Relaxed structures: HfNBr on Mo0.5W0.5Se2

In the stack, the two sheets are strained by up to about 3% to share a cell.

The stack (Br26Hf26Mo8N26Se32W8), relaxed in r2SCAN+rVV10:
126
Lattice="13.11 0 0 6.555 11.3543 0 0 0 27.3945" pbc="T T F"
Se 3.278 1.894 6.992
Se 6.555 1.892 6.994
Se 9.831 1.893 6.993
Se 13.109 1.894 6.99
Se 4.916 4.73 6.99
Se 8.195 4.731 6.99
Se 11.471 4.732 6.991
Se 14.748 4.732 6.991
Se 6.556 7.568 6.989
Se 9.835 7.569 6.991
Se 13.11 7.569 6.994
Se 16.387 7.567 6.992
Se 8.194 10.409 6.985
Se 11.473 10.409 6.989
Se 14.748 10.407 6.99
Se 18.025 10.408 6.985
W 4.917 2.845 8.666
W 8.193 2.845 8.666
W 11.469 2.846 8.664
W 14.746 2.846 8.663
Mo 3.278 5.67 8.666
Mo 6.557 5.671 8.664
Mo 9.833 5.673 8.666
Mo 13.109 5.672 8.667
W 8.196 8.524 8.659
W 11.473 8.524 8.664
W 14.75 8.521 8.666
W 18.027 8.52 8.659
Mo 6.553 11.349 8.657
Mo 13.11 11.349 8.667
Mo 16.386 11.347 8.662
Mo 9.833 11.351 8.661
Se 3.273 1.894 10.335
Se 6.554 1.893 10.342
Se 9.831 1.888 10.336
Se 13.104 1.89 10.331
Se 4.919 4.731 10.343
Se 8.196 4.732 10.343
Se 11.47 4.731 10.344
Se 14.746 4.73 10.345
Se 6.56 7.571 10.328
Se 9.834 7.575 10.335
Se 13.111 7.57 10.341
Se 16.392 7.566 10.336
Se 8.192 10.411 10.328
Se 11.469 10.412 10.34
Se 14.75 10.404 10.342
Se 18.027 10.403 10.33
Br 7.874 0.465 13.881
Br 4.348 1.331 13.884
Br 13.931 2.21 13.888
Br 10.397 3.086 13.882
Br 6.862 3.954 13.88
Br 3.334 4.828 13.881
Br 12.917 5.701 13.879
Br 9.384 6.57 13.885
Br 5.849 7.448 13.891
Br 15.432 8.325 13.884
Br 11.909 9.19 13.883
Br 8.38 10.063 13.896
Br 17.957 10.948 13.894
Hf 8.377 2.499 15.849
Hf 4.849 3.373 15.85
Hf 14.429 4.246 15.849
Hf 10.899 5.119 15.849
Hf 16.95 6.866 15.85
Hf 13.42 7.739 15.849
Hf 12.412 11.234 15.85
Hf 2.327 0.752 15.851
Hf 11.907 1.626 15.851
Hf 7.37 5.992 15.85
Hf 9.891 8.612 15.851
Hf 6.361 9.486 15.853
Hf 15.94 10.36 15.85
N 0.31 0.17 16.272
N 9.889 1.045 16.272
N 6.361 1.917 16.272
N 2.832 2.79 16.272
N 12.412 3.664 16.271
N 8.882 4.536 16.271
N 5.353 5.41 16.272
N 14.933 6.283 16.271
N 11.403 7.156 16.271
N 7.873 8.029 16.272
N 17.452 8.904 16.272
N 13.924 9.778 16.271
N 10.396 10.651 16.272
N 2.327 0.752 17.991
N 11.907 1.625 17.99
N 8.378 2.499 17.99
N 4.848 3.372 17.991
N 14.429 4.246 17.99
N 10.899 5.119 17.99
N 7.369 5.992 17.99
N 16.95 6.866 17.99
N 13.42 7.739 17.99
N 9.891 8.613 17.99
N 6.361 9.486 17.991
N 15.941 10.36 17.99
N 12.411 11.234 17.99
Hf 0.31 0.17 18.413
Hf 9.89 1.044 18.412
Hf 6.361 1.917 18.413
Hf 2.831 2.79 18.412
Hf 12.412 3.664 18.412
Hf 8.882 4.537 18.412
Hf 5.352 5.41 18.412
Hf 14.932 6.284 18.412
Hf 11.403 7.157 18.412
Hf 7.874 8.03 18.412
Hf 17.453 8.904 18.412
Hf 13.924 9.777 18.412
Hf 10.395 10.651 18.412
Br 7.874 0.461 20.378
Br 4.344 1.335 20.377
Br 13.924 2.208 20.378
Br 10.395 3.081 20.377
Br 6.865 3.955 20.378
Br 3.335 4.828 20.377
Br 12.916 5.702 20.378
Br 9.386 6.575 20.378
Br 5.857 7.448 20.377
Br 15.437 8.322 20.377
Br 11.907 9.195 20.377
Br 8.377 10.069 20.377
Br 17.958 10.942 20.378
